Relaxed structures: Pm-3m VRh3(100) on Pnnm RuAs2(101)

5 cells of VRh3(100) on 2 of RuAs2(101), with [02-1] along [1-1-1]; the film is strained by +4.0% and +3.9% in the plane and −3.5% along its normal. The learned potential PET-MAD placed the film on the substrate, for up to three pairs of terminations. DFT then relaxed up to 6 Å on each side of the interface, with the rest of the substrate held and the rest of the film rigid, and the same atoms of each slab alone.

The interface (72 As, 60 Rh, 36 Ru and 20 V atoms), relaxed in r2SCAN+rVV10:
188
Lattice="6.1928 6.1973 0 -6.1928 6.1973 0 0 0 50.4" pbc="T T F"
As 0.852 1.484 7.222
As -3.947 4.581 7.214
As 2.245 4.581 7.214
As 0.852 7.682 7.222
Ru 0.07 5.446 7.689
Ru -3.165 8.543 7.692
Ru 3.028 8.543 7.692
Ru 0.07 11.643 7.689
As -0.841 3.191 7.802
As -2.25 6.291 7.801
As 3.943 6.291 7.801
As -0.841 9.389 7.802
As 2.267 3.123 9.784
As -5.362 6.218 9.783
As 0.831 6.218 9.783
As 2.267 9.321 9.784
Ru -0.011 3.924 10.211
Ru -3.084 7.022 10.209
Ru 3.109 7.022 10.209
Ru -0.011 10.121 10.211
As -0.84 1.666 10.613
As -2.253 4.767 10.614
As 3.94 4.767 10.614
As -0.84 7.863 10.613
As 0.827 4.756 12.36
As -3.923 7.855 12.36
As 2.269 7.855 12.36
As 0.827 10.954 12.36
Ru 0 2.468 12.807
Ru -3.096 5.566 12.807
Ru 3.096 5.566 12.807
Ru 0 8.665 12.807
As -2.269 3.278 13.253
As -0.827 6.377 13.253
As 5.366 6.377 13.253
As -2.269 9.475 13.253
As 0.827 3.312 14.98
As -3.923 6.411 14.98
As 2.269 6.411 14.98
As 0.827 9.509 14.98
Ru 0 1.024 15.427
Ru -3.096 4.122 15.427
Ru 3.096 4.122 15.427
Ru 0 7.221 15.427
As -0.827 4.932 15.873
As -2.269 8.031 15.873
As 3.923 8.031 15.873
As -0.827 11.13 15.873
As 0.827 1.868 17.6
As -3.923 4.966 17.6
As 2.269 4.967 17.6
As 0.827 8.065 17.6
Ru 0 5.777 18.047
Ru -3.096 8.875 18.047
Ru 3.096 8.875 18.047
Ru 0 11.974 18.047
As -0.827 3.488 18.493
As -2.269 6.587 18.493
As 3.923 6.587 18.493
As -0.827 9.685 18.493
As 2.269 3.522 20.22
As -5.366 6.621 20.22
As 0.827 6.621 20.22
As 2.269 9.72 20.22
Ru 0 4.333 20.667
Ru -3.096 7.431 20.667
Ru 3.096 7.431 20.667
Ru 0 10.53 20.667
As -0.827 2.044 21.113
As -2.269 5.143 21.113
As 3.923 5.143 21.113
As -0.827 8.241 21.113
As 0.827 5.177 22.84
As -3.923 8.275 22.84
As 2.269 8.275 22.84
As 0.827 11.374 22.84
Ru 0 2.888 23.287
Ru -3.096 5.987 23.287
Ru 3.096 5.987 23.287
Ru 0 9.086 23.287
As -2.269 3.699 23.733
As -0.827 6.797 23.733
As 5.366 6.797 23.733
As -2.269 9.896 23.733
As 0.835 3.717 25.449
As 2.27 6.821 25.446
As -3.926 6.827 25.455
As 0.818 9.916 25.462
Ru 0.007 1.437 25.905
Ru -3.106 4.543 25.902
Ru 3.112 4.553 25.921
Ru 0.014 7.624 25.871
As -0.815 5.345 26.283
As -2.272 8.455 26.339
As 3.908 8.456 26.329
As -0.818 11.572 26.354
As 2.204 5.233 28.141
As -3.941 5.273 28.121
As 0.837 8.374 28.098
As 0.881 2.197 28.193
Ru 0.052 6.117 28.401
Ru -3.068 9.239 28.539
Ru 3.048 9.265 28.491
Ru -6.117 6.137 28.577
As -0.855 3.88 28.869
As -0.796 10.037 28.859
As -2.276 6.954 29.028
As 3.995 7.034 29.098
Rh 3.068 5.213 30.535
Rh -4.325 7.714 30.539
Rh 0.842 10.236 30.587
V 1.86 7.73 30.713
Rh -1.832 2.688 30.779
V 0.735 3.991 30.794
V -3.025 5.131 30.84
Rh -0.679 6.481 30.813
V -1.862 8.848 30.903
V 5.63 6.468 30.982
Rh 2.536 3.354 32.44
Rh 1.269 5.793 32.421
Rh -1.184 10.78 32.39
Rh 0.1 2.165 32.459
Rh -1.213 4.576 32.502
Rh -4.878 5.833 32.464
Rh -2.523 7.033 32.537
Rh 3.633 7.049 32.471
Rh 0.117 8.336 32.452
Rh 2.501 9.533 32.522
Rh -1.793 2.689 34.308
Rh 3.15 5.175 34.303
Rh -0.558 6.464 34.298
Rh -4.308 7.684 34.334
Rh 0.633 10.168 34.31
V 0.662 3.971 34.385
V -3.053 5.212 34.382
V 5.616 6.45 34.376
V 1.896 7.683 34.379
V -1.806 8.939 34.377
Rh 0.041 2.104 36.115
Rh 2.518 3.344 36.115
Rh -1.198 4.583 36.115
Rh -4.913 5.823 36.115
Rh 1.279 5.823 36.115
Rh -2.436 7.062 36.115
Rh 3.757 7.062 36.115
Rh 0.041 8.302 36.115
Rh 2.518 9.541 36.115
Rh -1.198 10.781 36.115
Rh -1.817 2.724 37.934
V 0.66 3.964 37.934
V -3.056 5.203 37.934
Rh 3.137 5.203 37.934
Rh -0.578 6.442 37.934
V 5.614 6.442 37.934
Rh -4.294 7.682 37.934
V 1.899 7.682 37.934
V -1.817 8.921 37.934
Rh 0.66 10.161 37.934
Rh 0.039 2.103 39.696
Rh 2.515 3.344 39.696
Rh -1.201 4.583 39.696
Rh -4.917 5.822 39.696
Rh 1.277 5.821 39.696
Rh -2.438 7.061 39.696
Rh 3.753 7.062 39.696
Rh 0.037 8.302 39.696
Rh 2.516 9.54 39.696
Rh -1.2 10.779 39.696
Rh -1.821 2.722 41.515
Rh 3.133 5.201 41.515
Rh -0.582 6.44 41.515
Rh -4.298 7.68 41.515
Rh 0.656 10.159 41.515
V 0.674 3.968 41.636
V -3.041 5.208 41.636
V 5.629 6.447 41.636
V 1.913 7.687 41.636
V -1.803 8.926 41.636
Rh 0.044 2.109 43.209
Rh 2.523 3.34 43.209
Rh -1.193 4.58 43.209
Rh -4.908 5.819 43.209
Rh 1.283 5.827 43.209
Rh -2.433 7.067 43.209
Rh 3.762 7.059 43.209
Rh 0.046 8.298 43.209
Rh 2.521 9.546 43.209
Rh -1.194 10.785 43.209

The strained slab of Pm-3m VRh3(100) alone (60 Rh and 20 V atoms), relaxed in r2SCAN+rVV10:
80
Lattice="6.1928 6.1973 0 -6.1928 6.1973 0 0 0 25.92" pbc="T T F"
Rh -1.98 2.891 6.678
Rh 2.964 4.924 6.67
Rh -0.45 6.442 6.729
Rh -4.135 7.953 6.656
Rh 0.92 9.974 6.668
V 0.741 3.988 6.974
V -3.024 5.035 6.974
V 1.797 7.717 6.969
V -1.915 8.853 6.978
V 5.617 6.415 7.1
Rh 0.036 2.105 8.414
Rh -4.872 5.819 8.389
Rh 3.725 7.025 8.377
Rh -1.173 10.722 8.392
Rh -1.157 4.574 8.532
Rh -2.421 7.003 8.491
Rh 1.303 5.813 8.572
Rh 0.024 8.29 8.553
Rh 2.53 9.498 8.64
Rh 2.521 3.325 8.665
Rh -1.772 2.668 10.361
V 0.639 3.938 10.44
V -3.048 5.203 10.432
Rh 3.196 5.219 10.365
Rh -0.576 6.42 10.385
V 5.622 6.412 10.41
Rh -4.301 7.612 10.357
V 1.918 7.63 10.441
V -1.795 8.892 10.438
Rh 0.64 10.177 10.36
Rh 0.054 2.08 12.168
Rh 2.532 3.32 12.168
Rh -1.184 4.559 12.168
Rh -4.9 5.799 12.168
Rh 1.293 5.799 12.168
Rh -2.423 7.038 12.168
Rh 3.77 7.038 12.168
Rh 0.054 8.278 12.168
Rh 2.532 9.517 12.168
Rh -1.184 10.757 12.168
Rh -1.803 2.7 13.987
V 0.674 3.94 13.987
V -3.042 5.179 13.987
Rh 3.151 5.179 13.987
Rh -0.565 6.419 13.987
V 5.628 6.419 13.987
Rh -4.28 7.658 13.987
V 1.912 7.658 13.987
V -1.803 8.898 13.987
Rh 0.674 10.137 13.987
Rh 0.052 2.079 15.749
Rh 2.528 3.32 15.749
Rh -1.188 4.559 15.749
Rh -4.903 5.799 15.749
Rh 1.291 5.798 15.749
Rh -2.425 7.037 15.749
Rh 3.767 7.038 15.749
Rh 0.051 8.278 15.749
Rh 2.529 9.516 15.749
Rh -1.186 10.755 15.749
Rh -1.807 2.698 17.569
Rh 3.147 5.177 17.569
Rh -0.569 6.416 17.569
Rh -4.284 7.656 17.569
Rh 0.67 10.135 17.569
V 0.688 3.944 17.689
V -3.028 5.184 17.689
V 5.642 6.423 17.689
V 1.926 7.663 17.689
V -1.789 8.902 17.689
Rh 0.058 2.085 19.262
Rh 2.537 3.317 19.262
Rh -1.179 4.556 19.262
Rh -4.895 5.795 19.262
Rh 1.296 5.803 19.262
Rh -2.419 7.043 19.262
Rh 3.775 7.035 19.262
Rh 0.06 8.274 19.262
Rh 2.535 9.522 19.262
Rh -1.181 10.761 19.262

The interface (72 As, 60 Rh, 36 Ru and 20 V atoms), relaxed in r2SCAN+rVV10:
188
Lattice="6.1928 6.1973 0 -6.1928 6.1973 0 0 0 50.4" pbc="T T F"
As 0.852 1.484 7.115
As -3.947 4.581 7.106
As 2.245 4.581 7.106
As 0.852 7.682 7.115
Ru 0.07 5.446 7.582
Ru -3.165 8.543 7.585
Ru 3.028 8.543 7.585
Ru 0.07 11.643 7.582
As -0.841 3.191 7.695
As -2.25 6.291 7.694
As 3.943 6.291 7.694
As -0.841 9.389 7.695
As 2.267 3.123 9.677
As -5.362 6.218 9.675
As 0.831 6.218 9.675
As 2.267 9.321 9.677
Ru -0.011 3.924 10.103
Ru -3.084 7.022 10.101
Ru 3.109 7.022 10.101
Ru -0.011 10.121 10.103
As -0.84 1.666 10.506
As -2.253 4.767 10.506
As 3.94 4.767 10.506
As -0.84 7.863 10.506
As 0.827 4.756 12.253
As -3.923 7.855 12.253
As 2.269 7.855 12.253
As 0.827 10.954 12.253
Ru 0 2.468 12.699
Ru -3.096 5.566 12.699
Ru 3.096 5.566 12.699
Ru 0 8.665 12.699
As -2.269 3.278 13.146
As -0.827 6.377 13.146
As 5.366 6.377 13.146
As -2.269 9.475 13.146
As 0.827 3.312 14.873
As -3.923 6.411 14.873
As 2.269 6.411 14.873
As 0.827 9.509 14.873
Ru 0 1.024 15.319
Ru -3.096 4.122 15.319
Ru 3.096 4.122 15.319
Ru 0 7.221 15.319
As -0.827 4.932 15.766
As -2.269 8.031 15.766
As 3.923 8.031 15.766
As -0.827 11.13 15.766
As 0.827 1.868 17.493
As -3.923 4.966 17.493
As 2.269 4.967 17.493
As 0.827 8.065 17.493
Ru 0 5.777 17.939
Ru -3.096 8.875 17.939
Ru 3.096 8.875 17.939
Ru 0 11.974 17.939
As -0.827 3.488 18.386
As -2.269 6.587 18.386
As 3.923 6.587 18.386
As -0.827 9.685 18.386
As 2.269 3.522 20.113
As -5.366 6.621 20.113
As 0.827 6.621 20.113
As 2.269 9.72 20.113
Ru 0 4.333 20.559
Ru -3.096 7.431 20.559
Ru 3.096 7.431 20.559
Ru 0 10.53 20.559
As -0.827 2.044 21.006
As -2.269 5.143 21.006
As 3.923 5.143 21.006
As -0.827 8.241 21.006
As 0.827 5.177 22.733
As -3.923 8.275 22.733
As 2.269 8.275 22.733
As 0.827 11.374 22.733
Ru 0 2.888 23.179
Ru -3.096 5.987 23.179
Ru 3.096 5.987 23.179
Ru 0 9.086 23.179
As -2.269 3.699 23.626
As -0.827 6.797 23.626
As 5.366 6.797 23.626
As -2.269 9.896 23.626
As 0.828 3.72 25.35
As -3.927 6.828 25.345
As 2.264 6.828 25.34
As 0.823 9.923 25.344
Ru 0.008 1.432 25.789
Ru -3.098 4.553 25.783
Ru 3.099 4.558 25.811
Ru 0.006 7.632 25.773
As -0.823 5.366 26.207
As -2.283 8.46 26.241
As 3.91 8.454 26.221
As -0.814 11.568 26.247
As 0.837 2.208 28.044
As -3.949 5.275 27.999
As 2.192 5.259 28.018
As 0.85 8.397 27.999
Ru 3.09 9.253 28.341
Ru 0.019 6.134 28.357
Ru -3.104 9.273 28.402
Ru 0.077 12.315 28.426
As -0.834 3.87 28.749
As -0.791 10.031 28.724
As -2.296 6.984 28.976
As 3.898 7.007 29.058
Rh -4.408 7.779 30.494
Rh 1.79 7.811 30.466
Rh -3.202 5.235 30.561
Rh 3.022 5.23 30.594
Rh -1.921 2.761 30.732
Rh 0.59 4.09 30.683
Rh 0.524 10.33 30.73
Rh -0.667 6.545 30.83
Rh -1.918 8.984 30.752
Rh 5.491 6.532 30.877
V 0.033 2.238 32.363
Rh 2.382 3.408 32.431
Rh -1.349 4.653 32.42
V 1.255 5.888 32.351
Rh -4.891 5.96 32.408
V -2.653 7.129 32.378
Rh 3.474 7.141 32.421
Rh 0.039 8.417 32.424
V 2.399 9.584 32.35
V -1.323 10.812 32.375
Rh -1.938 2.803 34.24
Rh 0.537 4.058 34.24
Rh -0.689 6.535 34.236
Rh 5.5 6.534 34.201
Rh -1.915 8.993 34.235
Rh 0.554 10.265 34.249
Rh -3.151 5.291 34.269
Rh 3.02 5.279 34.261
Rh -4.396 7.77 34.267
Rh 1.785 7.779 34.299
V -0.066 2.188 36.029
Rh 2.411 3.428 36.029
Rh -1.304 4.667 36.029
Rh -5.02 5.907 36.029
V 1.173 5.907 36.029
V -2.543 7.146 36.029
Rh 3.65 7.146 36.029
Rh -0.066 8.386 36.029
V 2.411 9.625 36.029
V -1.304 10.864 36.029
Rh -1.924 2.808 37.848
Rh 0.553 4.047 37.848
Rh -3.162 5.287 37.848
Rh 3.031 5.287 37.848
Rh -0.685 6.526 37.848
Rh 5.508 6.526 37.848
Rh -4.401 7.766 37.848
Rh 1.792 7.766 37.848
Rh -1.924 9.005 37.848
Rh 0.553 10.245 37.848
V -0.073 2.191 39.572
V 1.166 5.909 39.572
V -2.55 7.148 39.572
V 2.404 9.627 39.572
V -1.311 10.867 39.572
Rh 2.414 3.427 39.657
Rh -1.302 4.666 39.657
Rh -5.017 5.906 39.657
Rh 3.653 7.145 39.657
Rh -0.063 8.385 39.657
Rh -1.927 2.807 41.504
Rh 0.553 4.044 41.505
Rh -3.163 5.283 41.505
Rh 3.027 5.286 41.504
Rh -0.689 6.525 41.504
Rh 5.507 6.523 41.505
Rh -4.404 7.764 41.504
Rh 1.791 7.762 41.505
Rh -1.924 9.002 41.505
Rh 0.55 10.243 41.504
V -0.068 2.191 43.059
V 1.171 5.909 43.059
V -2.545 7.149 43.059
V 2.409 9.628 43.059
V -1.306 10.867 43.059
Rh 2.413 3.421 43.314
Rh -1.303 4.661 43.314
Rh -5.019 5.9 43.314
Rh 3.651 7.14 43.314
Rh -0.065 8.379 43.314

The strained slab of Pm-3m VRh3(100) alone (60 Rh and 20 V atoms), relaxed in r2SCAN+rVV10:
80
Lattice="6.1928 6.1973 0 -6.1928 6.1973 0 0 0 25.6" pbc="T T F"
Rh -1.914 2.798 6.489
Rh 0.562 4.038 6.489
Rh -3.153 5.278 6.489
Rh 3.041 5.277 6.489
Rh -0.675 6.516 6.489
Rh 5.516 6.517 6.489
Rh -4.391 7.756 6.489
Rh 1.801 7.756 6.489
Rh -1.915 8.995 6.488
Rh 0.564 10.235 6.488
V -0.055 2.178 8.056
V 1.185 5.896 8.056
V -2.532 7.135 8.057
V 2.423 9.614 8.057
V -1.292 10.853 8.056
Rh 2.419 3.419 8.209
Rh -1.297 4.658 8.209
Rh -5.013 5.897 8.208
Rh 3.658 7.137 8.208
Rh -0.058 8.377 8.209
Rh -1.916 2.799 10.032
Rh 0.561 4.038 10.031
Rh -3.154 5.278 10.031
Rh 3.038 5.278 10.032
Rh -0.677 6.518 10.032
Rh 5.516 6.518 10.032
Rh -4.393 7.757 10.032
Rh 1.8 7.757 10.032
Rh -1.915 8.997 10.032
Rh 0.561 10.236 10.032
V -0.058 2.179 11.795
Rh 2.419 3.418 11.795
Rh -1.296 4.658 11.795
Rh -5.012 5.897 11.795
V 1.181 5.897 11.795
V -2.535 7.137 11.795
Rh 3.658 7.137 11.795
Rh -0.058 8.376 11.795
V 2.419 9.616 11.795
V -1.296 10.855 11.795
Rh -1.916 2.799 13.614
Rh 0.562 4.038 13.614
Rh -3.154 5.278 13.614
Rh 3.039 5.278 13.614
Rh -0.677 6.517 13.614
Rh 5.516 6.517 13.614
Rh -4.393 7.757 13.614
Rh 1.8 7.757 13.614
Rh -1.916 8.996 13.614
Rh 0.562 10.236 13.614
V -0.064 2.181 15.338
V 1.174 5.9 15.338
V -2.542 7.139 15.338
V 2.413 9.618 15.338
V -1.303 10.858 15.338
Rh 2.422 3.418 15.424
Rh -1.293 4.657 15.424
Rh -5.009 5.897 15.424
Rh 3.661 7.136 15.424
Rh -0.055 8.376 15.424
Rh -1.919 2.797 17.27
Rh 0.561 4.034 17.271
Rh -3.155 5.274 17.271
Rh 3.035 5.276 17.27
Rh -0.68 6.516 17.27
Rh 5.515 6.513 17.271
Rh -4.396 7.755 17.27
Rh 1.799 7.753 17.271
Rh -1.916 8.992 17.271
Rh 0.558 10.234 17.27
V -0.06 2.182 18.825
V 1.179 5.9 18.825
V -2.537 7.14 18.825
V 2.418 9.619 18.825
V -1.298 10.858 18.825
Rh 2.421 3.412 19.08
Rh -1.295 4.652 19.08
Rh -5.011 5.891 19.08
Rh 3.659 7.131 19.08
Rh -0.056 8.37 19.08
